Relaxed structures: amorphous Ta79Ga21 oxide

A learned potential made each cell by melting and quenching, and DFT then relaxed it at 0 K.

A cell of the glass, with its volume free (Ga6O69Ta24), relaxed in r2SCAN+rVV10:
99
Lattice="10.9148 0 0 0 10.9148 0 0 0 10.9148" pbc="T T T"
O 3.039 10.256 0.046
O 5.985 6.315 0.068
O 3.533 1.687 0.294
O 0.983 8.367 0.303
Ta 7.1 2.326 0.736
O 3.318 7.675 0.738
O 6.372 8.8 0.939
O 7.854 0.298 1.097
O 5.629 3.296 1.217
Ta 3.633 3.529 1.21
O 1.701 3.708 1.241
Ga 0.144 5.065 1.309
O 9.122 5.962 1.429
O 3.921 5.349 1.566
O 5.265 0.259 1.804
Ta 3.306 0.302 1.918
Ta 1.706 7.946 2.006
O 1.58 1.011 2.228
O 1.156 6.192 2.313
O 8.108 2.428 2.389
O 10.332 3.737 2.392
O 3.016 9.356 2.547
Ta 6.577 9.992 2.537
Ga 0.98 2.708 2.684
Ga 8.405 6.968 2.745
O 3.762 2.216 2.758
O 8.3 8.885 2.757
O 0.463 9.049 2.792
O 7.008 6.129 3.553
O 5.443 8.978 3.593
Ta 9.027 3.128 3.841
Ga 9.881 9.081 3.786
O 2.247 3.668 3.923
O 7.023 0.292 3.979
O 9.811 7.213 3.958
O 3.597 0.16 4.052
O 2.916 7.259 4.077
O 10.755 2.208 4.152
O 4.646 4.88 4.401
O 7.032 3.26 4.507
Ta 3.69 9.111 4.481
Ta 3.267 2.1 4.736
O 9.189 4.822 4.668
Ta 6.436 5.056 4.925
Ta 2.792 5.414 4.859
O 10.06 10.484 4.857
O 4.996 1.824 5.397
O 8.815 1.87 5.436
O 0.945 5.393 5.355
O 1.724 1.326 5.574
Ta 6.857 1.361 5.601
Ta 10.176 6.224 5.636
Ta 10.7 1.07 5.75
O 2.226 9.549 5.664
O 0.258 7.849 6.028
O 8.476 7.282 6.123
O 4.634 8.615 6.061
O 3.223 3.65 6.157
O 5.898 6.344 6.329
O 3.285 6.099 6.583
O 7.474 4.629 6.664
O 6.874 10.693 6.676
Ta 1.198 8.972 7.138
O 10.829 10.437 7.239
O 6.614 2.113 7.428
O 10.553 1.94 7.462
Ta 7.72 6.278 7.465
Ta 4.616 7.388 7.529
O 9.897 5.817 7.551
O 2.916 8.361 7.929
Ta 3.244 4.247 8.029
O 1.483 4.594 8.203
O 6.482 7.727 8.175
Ta 6.344 0.523 8.436
O 3.429 2.41 8.458
O 4.512 0.099 8.552
O 4.594 5.616 8.608
O 0.624 7.901 8.708
O 1.725 10.316 8.846
Ta 10.802 0.635 8.878
Ga 0.482 6.012 8.903
O 8.792 0.544 9.005
O 7.95 6.266 9.432
O 6.946 9.843 9.496
Ta 2.987 0.889 9.554
O 4.546 7.968 9.585
O 1.213 1.7 9.691
O 2.332 6.506 9.782
Ta 2.425 8.504 9.961
O 6.398 1.486 10.099
Ta 6.754 7.904 10.219
O 3.622 4.21 10.267
O 10.625 5.221 10.403
O 8.627 8.378 10.626
Ta 8.615 10.268 10.577
O 10.465 10.612 10.585
Ga 8.765 5.246 10.69
Ta 4.102 6.117 10.684
O 8.166 3.53 10.758

A cell of the glass, with its volume free (Ga6O69Ta24), relaxed in r2SCAN+rVV10:
99
Lattice="11.1454 0 0 0 11.1454 0 0 0 11.1454" pbc="T T T"
Ta 8.624 2.707 0.148
O 1.099 4.074 0.18
O 3.671 2.423 0.513
O 9.368 4.387 0.666
O 5.131 9.942 0.689
O 2.32 10.371 0.931
Ta 11.047 5.167 1.033
O 3.916 7.695 1.001
O 10.018 9.892 0.97
Ta 0.579 10.929 1.153
O 3.192 5.157 1.344
O 6.924 7.949 1.728
Ga 8.491 8.968 1.832
O 0.383 1.433 2.003
O 6.253 1.998 2.002
Ga 4.405 1.849 2.094
O 8.953 2.234 2.053
O 0.919 6.612 2.072
Ta 3.847 9.662 2.074
O 7.752 10.514 2.64
O 3.876 0.239 2.716
O 10.857 4.241 2.742
Ta 3.143 6.457 2.7
O 9.706 7.945 2.85
O 7.015 5.095 2.878
O 0.484 9.951 2.855
O 2.542 8.351 3.003
Ta 7.522 1.194 3.128
Ga 6.585 6.839 3.125
Ta 0.381 8.129 3.194
Ta 10.667 2.526 3.412
O 3.651 2.898 3.379
O 5.156 9.194 3.437
O 4.773 6.548 3.519
O 2.41 5.325 4.035
O 6.24 0.474 4.349
O 9.318 1.32 4.284
O 1.147 2.483 4.337
Ga 6.343 4.278 4.303
O 7.298 2.74 4.63
Ta 6.565 9.749 4.586
O 7.184 7.765 4.73
Ta 2.695 3.529 4.803
O 0.795 7.895 5.009
O 8.477 10.033 5.044
O 10.019 3.594 5.116
O 4.654 4.321 5.198
O 6.798 5.394 5.782
Ta 8.627 2.234 6.012
O 2.091 10.762 5.977
O 9.429 6.241 6.144
O 1.087 4.653 6.219
O 5.871 9.719 6.291
O 3.036 2.501 6.371
Ta 1.527 9.042 6.387
Ta 7.717 6.951 6.621
O 10.834 9.808 6.564
O 7.787 0.766 6.744
Ta 10.353 4.668 6.692
Ta 4.96 5.518 6.688
O 10.289 1.353 6.758
O 3.366 8.538 6.781
Ta 9.089 10.311 6.779
Ga 2.783 0.867 7.149
O 3.158 5.651 7.201
O 5.678 7.237 7.16
O 8.802 3.607 7.316
O 8.308 8.654 7.272
Ta 4.801 9.274 7.849
O 5.568 4.412 8.013
O 4.072 10.955 7.995
O 0.2 3.409 8.09
O 1.16 8.305 8.066
Ta 1.725 4.847 8.189
O 11.128 5.886 8.259
O 7.69 6.001 8.314
O 1.46 0.951 8.457
O 9.394 0.086 8.631
Ta 10.895 1.554 8.583
O 2.62 3.495 9.128
O 6.339 9.399 9.134
Ta 0.1 7.555 9.514
O 9.901 8.802 9.46
Ta 6.469 5.124 9.597
O 4.286 8.273 9.573
O 2.152 6.023 9.74
O 9.955 2.508 10.042
O 4.712 4.834 10.342
O 7.213 3.602 10.382
Ta 9.208 10.45 10.39
O 11.042 0.232 10.502
O 6.463 6.718 10.576
Ga 2.929 7.559 10.567
O 1.277 8.354 10.737
Ta 6.016 8.571 10.837
Ta 3.12 4.014 10.944
O 10.512 6.49 10.938
O 8.205 0.807 11.021
O 7.851 9.26 11.108

A cell of the glass, with its volume free (Ga7O68Ta23), relaxed in r2SCAN+rVV10:
98
Lattice="11.0217 0 0 0 11.0217 0 0 0 11.0217" pbc="T T T"
O 1.93 0.154 0.013
Ta 10.426 4.161 0.035
Ta 4.887 2.863 0.106
O 5.977 4.49 0.15
O 0.301 8.885 0.401
Ta 9.755 10.119 0.378
O 6.49 1.87 0.478
Ta 1.122 7.12 0.477
O 10.322 6.34 0.775
O 7.201 6.511 0.79
O 8.641 4.055 0.868
Ta 4.532 8.94 0.899
O 8.12 10.838 0.977
O 4.504 6.884 1.103
O 2.586 8.547 1.111
Ga 8.797 7.272 1.286
O 0.166 3.338 1.51
O 10.821 0.15 1.55
Ta 1.732 10.361 1.714
O 4.202 2.733 1.801
Ta 7.21 4.815 1.795
O 2.011 6.077 1.861
Ta 7.51 1.28 2.029
O 9.412 8.746 2.16
O 3.592 10.439 2.243
O 5.707 9.306 2.256
Ga 10.968 1.844 2.59
O 9.12 1.836 2.659
O 6.719 3.128 2.723
Ta 3.69 6.152 2.698
O 1.685 1.025 2.797
O 5.397 5.142 2.758
O 8.244 6 2.925
O 1.002 9.226 3.13
O 6.584 0.546 3.444
Ga 4.965 10.668 3.533
Ta 4.926 3.223 3.639
O 3.388 4.515 3.933
O 3.475 7.544 3.886
Ta 10.369 8.866 3.922
O 10.685 6.82 4.042
O 4.169 1.487 4.053
O 9.272 4.104 4.283
O 9.737 10.582 4.325
Ga 2.281 1.468 4.524
O 0.336 2.191 4.515
O 8.625 8.02 4.617
Ta 9.174 5.965 4.681
O 5.895 7.655 4.72
O 5.868 3.513 5.211
O 0.892 4.615 5.325
O 4.774 10 5.301
O 1.911 0.009 5.551
Ta 10.379 3.323 5.667
Ta 4.2 7.845 5.735
O 8.702 2.03 5.845
O 10.987 8.766 5.827
Ga 9.056 0.176 5.898
O 2.848 2.708 5.865
Ta 2.605 4.509 5.916
Ta 7.271 8.067 5.92
O 7.611 6.126 5.983
O 3.88 6.052 6.113
O 7.533 10.055 6.09
Ga 7.054 2.765 6.376
O 9.793 5.196 6.513
O 2.646 8.555 6.583
Ta 1.207 9.845 6.707
O 6.107 1.303 6.904
Ta 5.647 10.572 7.025
O 10.486 0.069 7.121
O 5.602 8.364 7.122
O 10.793 2.645 7.376
O 7.502 3.928 7.719
O 8.352 7.837 7.682
O 2.238 4.685 7.782
O 4.006 10.674 7.908
Ta 8.385 5.524 7.975
O 1.412 10.459 8.537
O 6.785 10.118 8.62
Ta 0.095 1.279 8.697
O 1.858 1.816 8.928
O 7.003 6.437 9.085
O 4.372 6.092 9.252
Ta 7.311 8.447 9.257
O 9.486 5.12 9.373
Ta 3.077 0.314 9.484
Ta 2.706 5.35 9.462
O 4.324 1.732 9.722
O 10.042 0.026 9.824
O 2.058 7.198 9.881
O 10.477 2.612 9.983
O 5.794 8.246 10.446
Ga 5.705 6.281 10.527
O 3.405 4.057 10.601
O 1.015 5.167 10.577
O 8.674 8.545 10.56
O 4.25 10.252 10.596

A cell of the glass, with its volume free (Ga6O69Ta24), relaxed in r2SCAN+rVV10:
99
Lattice="11.0558 0 0 0 11.0558 0 0 0 11.0558" pbc="T T T"
O 4.935 4.764 0.142
O 3.53 9.341 0.218
O 1.687 6.741 0.27
Ta 10.142 3.512 0.408
O 8.691 4.883 0.375
Ta 10.089 9.236 0.67
Ta 5.267 10.025 0.823
O 2.186 0.989 0.881
O 6.906 0.078 1.073
O 8.979 2.285 1.321
O 8.502 8.413 1.464
O 9.867 10.878 1.616
O 3.544 6.082 1.67
Ta 8.158 6.597 1.727
O 0.051 3.928 1.842
O 6.704 4.689 1.775
O 0.247 8.327 1.96
O 4.204 2.797 2.128
O 5.657 8.562 2.06
Ta 8.267 0.622 2.218
Ta 1.721 7.245 2.203
Ga 3.256 1.203 2.347
Ta 4.694 4.529 2.319
O 9.79 6.162 2.341
O 4.368 10.732 2.501
O 2.796 8.486 3.206
Ga 7.421 3.726 3.271
O 1.195 5.96 3.309
O 7.392 6.693 3.434
O 7.412 1.909 3.536
Ga 10.685 4.901 3.553
Ta 4.588 8.822 3.589
O 8.199 10.429 3.62
O 2.14 1.382 3.754
O 3.547 4.938 3.892
O 5.793 4.314 3.983
O 8.779 4.538 4.087
O 4.923 7.186 4.427
O 0.255 3.49 4.648
O 10.958 9.857 4.65
O 5.111 9.865 5.041
Ta 8.348 6.323 5.114
Ta 1.461 2.238 5.225
O 10.324 6.054 5.164
Ta 4.647 5.47 5.31
Ta 9.328 9.967 5.255
Ga 7.345 1.478 5.431
O 8.528 8.146 5.399
O 8.926 0.718 5.707
O 2.985 3.134 5.9
O 6.583 5.864 5.996
O 5.643 1.217 6.067
O 7.6 3.066 6.284
O 3.387 0.625 6.41
O 0.725 0.961 6.397
O 3.461 6.354 6.597
O 5.111 4.08 6.663
Ga 10.563 5.229 6.807
O 8.678 5.375 6.947
Ta 4.96 10.342 6.878
O 3.023 9.294 6.987
Ta 4.262 2.303 7.146
O 6.834 10.159 7.175
Ga 1.879 10.837 7.156
O 9.685 9.837 7.295
Ta 7.061 4.35 7.431
O 0.508 3.876 7.513
O 10.851 6.681 7.877
O 5.055 8.47 7.944
Ta 3.242 7.592 8.014
O 4.827 0.539 8.388
O 2.914 2.683 8.493
O 5.729 2.831 8.51
O 7.773 8.032 8.537
Ta 8.309 9.906 8.477
O 2.014 0.107 8.932
O 6.204 5.592 8.913
O 2.228 5.609 8.995
O 1.736 8.147 8.98
O 7.991 3.926 9.122
O 7.552 0.59 9.184
Ta 1.355 3.573 9.195
Ta 6.222 7.516 9.422
Ta 0.412 6.756 9.596
O 4.2 7.021 9.688
Ta 6.029 1.408 9.78
O 11.037 4.905 10.09
O 9.179 9.885 10.145
O 0.161 2.453 10.193
O 6.141 9.158 10.394
Ta 6.921 4.577 10.596
O 10.16 7.541 10.612
Ta 2.301 10.695 10.689
Ta 3.238 5.61 10.782
O 4.655 0.574 10.889
O 2.416 3.951 10.859
O 6.571 2.737 11.026
O 0.733 9.822 10.971
O 6.926 6.641 11.05

A cell of the glass, with its volume free (Ga6O69Ta24), relaxed in r2SCAN+rVV10:
99
Lattice="11.2095 0 0 0 11.2095 0 0 0 11.2095" pbc="T T T"
Ta 1.088 7.933 0.054
O 10.526 8.998 0.13
Ta 9.149 3.056 0.169
O 4.481 9.426 0.188
O 2.788 0.968 0.302
O 2.513 4.211 0.394
O 7.683 1.883 0.624
O 1.817 9.596 0.741
O 5.831 7.47 0.802
O 6.056 11.14 0.818
O 2.725 6.861 0.938
Ta 6.617 9.326 0.861
O 4.872 2.316 1.026
O 8.437 4.553 0.989
O 8.39 7.397 1.093
Ta 7.176 6.059 1.309
O 8.34 10.018 1.42
Ga 9.108 0.52 1.711
O 0.291 7.409 1.726
O 10.003 2.291 1.807
O 5.056 5.343 1.84
Ga 9.721 8.703 1.81
Ta 3.227 1.826 1.926
Ta 3.235 5.245 1.977
O 1.617 0.908 2.531
O 10.479 10.513 2.509
O 2.932 3.495 2.799
O 4.257 0.564 2.9
O 6.878 8.615 2.892
O 11.054 4.958 3.068
Ga 10.509 3.207 3.321
O 7.425 5.919 3.258
O 2.263 6.221 3.327
O 9.727 7.673 3.44
O 8.338 0.728 3.454
Ta 0.364 6.65 3.563
Ta 0.553 11.098 3.725
O 1.006 9.079 3.828
O 8.918 3.523 4.145
Ta 7.827 7.696 4.231
O 0.136 1.893 4.29
Ta 4.275 0.284 4.747
O 2.352 11.186 4.82
O 4.078 9.337 4.897
O 6.114 10.737 4.955
Ta 8.003 11.039 5.001
O 6.073 4.206 5.067
Ga 2.269 9.238 5.094
O 8.573 9.287 5.11
Ta 7.925 4.644 5.167
O 4.36 2.061 5.253
O 0.665 6.268 5.434
O 8.603 6.339 5.499
O 6.304 7.72 5.493
O 10.779 11.183 5.473
O 3.233 4.621 6.041
O 0.467 3.557 6.109
Ta 0.151 1.642 6.349
Ta 5.364 9.026 6.426
O 8.153 0.835 6.533
Ta 4.923 3.578 6.467
Ta 1.548 5.022 6.649
O 1.484 9.164 6.69
O 8.366 3.869 6.837
O 4.408 11.091 6.812
O 1.704 1.115 7.262
O 6.304 2.509 7.26
O 4.085 8.204 7.487
O 6.714 9.659 7.516
O 10.083 1.89 7.647
O 5.56 5.064 7.606
O 1.831 6.56 7.8
Ta 8.097 2.256 7.901
O 3.845 2.656 7.895
Ta 3.449 0.839 8.076
Ta 2.164 8.347 8.196
O 1.526 4.133 8.463
O 9.486 10.375 8.669
O 2.966 10.219 8.789
Ga 7.664 10.327 8.914
O 7.222 0.913 9.263
O 0.617 8.737 9.37
Ta 5.68 4.973 9.485
O 8.552 3.163 9.56
O 4.49 0.673 9.761
O 1.112 0.117 9.872
O 5.73 3.205 10.002
O 4.222 5.896 10.084
O 2.791 8.127 10.088
Ta 10.694 10.499 10.08
Ta 1.212 4.466 10.264
O 7.168 9.24 10.309
O 0.617 6.183 10.432
O 7.002 5.746 10.486
Ta 2.976 10.478 10.727
O 10.982 3.461 10.782
Ta 5.978 1.482 10.932
O 9.82 0.606 11.115
Ga 4.196 7.48 11.139

A cell of the glass, with its volume free (Ga7O68Ta23), relaxed in r2SCAN+rVV10:
98
Lattice="11.0629 0 0 0 11.0629 0 0 0 11.0629" pbc="T T T"
O 1.301 10.003 0.023
Ga 5.334 7.307 0.192
O 4.344 3.427 0.281
O 7.016 9.885 0.617
O 3.621 7.791 0.684
O 5.558 0.98 0.925
O 9.891 6.185 0.864
O 6.928 7.371 1.123
Ta 0.986 0.51 1.229
O 2.885 1.121 1.304
O 0.69 2.431 1.443
Ta 8.451 8.69 1.41
O 10.321 8.646 1.528
O 7.87 4.553 1.723
O 5.28 5.697 1.945
Ga 4.617 3.992 2.034
O 0.692 5.294 2.245
Ta 3.263 8.754 2.239
O 4.881 9.692 2.208
Ta 6.473 10.938 2.186
O 7.738 1.416 2.282
O 2.122 10.247 2.458
O 10.922 0.094 2.631
Ta 10.748 6.907 2.577
O 2.96 3.77 2.706
O 1.344 7.865 2.733
Ta 6.935 6.156 2.812
O 8.622 7.187 2.777
O 7.946 9.8 2.838
Ta 1.153 3.587 2.85
O 5.822 3.081 3.127
Ta 8.022 3.108 3.063
O 9.864 3.145 3.459
Ga 0.582 9.67 3.515
O 3.683 7.84 3.829
O 5.705 0.307 3.952
O 7.593 4.905 4.168
O 10.336 8.492 4.161
O 10.485 5.997 4.317
O 6.06 6.952 4.301
O 1.092 2.898 4.592
Ta 5.771 1.926 4.805
O 7.592 2.468 4.858
O 4.046 2.679 5.139
Ga 10.43 2.625 5.214
O 2.732 5.419 5.217
O 1.202 10.229 5.16
Ta 3.982 6.857 5.36
Ta 10.03 7.276 5.622
O 5.066 5.162 5.675
Ga 6.914 5.785 5.727
O 10.148 0.916 5.832
O 8.272 7.041 6.035
Ta 3.484 4.01 6.365
O 2.561 7.647 6.436
O 10.091 3.929 6.485
O 6.006 1.32 6.625
Ta 0.253 10.775 6.638
O 5.211 7.7 6.767
O 10.808 8.749 6.792
O 0.041 6.372 7.009
O 1.524 1.035 7.125
O 1.749 3.934 7.139
O 3.871 10.324 7.434
O 6.97 5.059 7.451
O 3.812 2.466 7.636
Ta 0.095 4.463 7.886
Ta 1.248 7.787 7.903
O 4.223 4.961 8.021
O 8.336 2.062 8.05
Ta 4.884 8.917 8.117
Ta 3.072 0.894 8.174
O 6.54 10.185 8.165
O 1.308 9.783 8.342
Ta 6.653 1.213 8.398
O 10.18 10.971 8.505
O 10.931 2.744 8.82
O 1.585 5.953 8.803
O 3.305 7.976 8.85
Ta 6.027 4.747 8.965
O 6.114 2.928 9.214
Ga 3.309 6.118 9.237
O 9.994 5.129 9.34
O 4.851 0.735 9.397
Ta 9.57 1.633 9.517
O 0.138 7.912 9.509
O 5.858 8.415 9.768
Ga 7.349 9.758 9.848
O 7.806 0.562 9.882
O 2.428 1.308 9.879
Ta 10.947 9.737 9.887
O 7.35 5.444 10.174
O 4.84 5.872 10.193
O 9.016 9.106 10.43
O 9.139 3.012 10.829
O 10.521 0.541 10.91
Ta 8.997 4.911 10.905
Ta 4.074 1.622 11.048
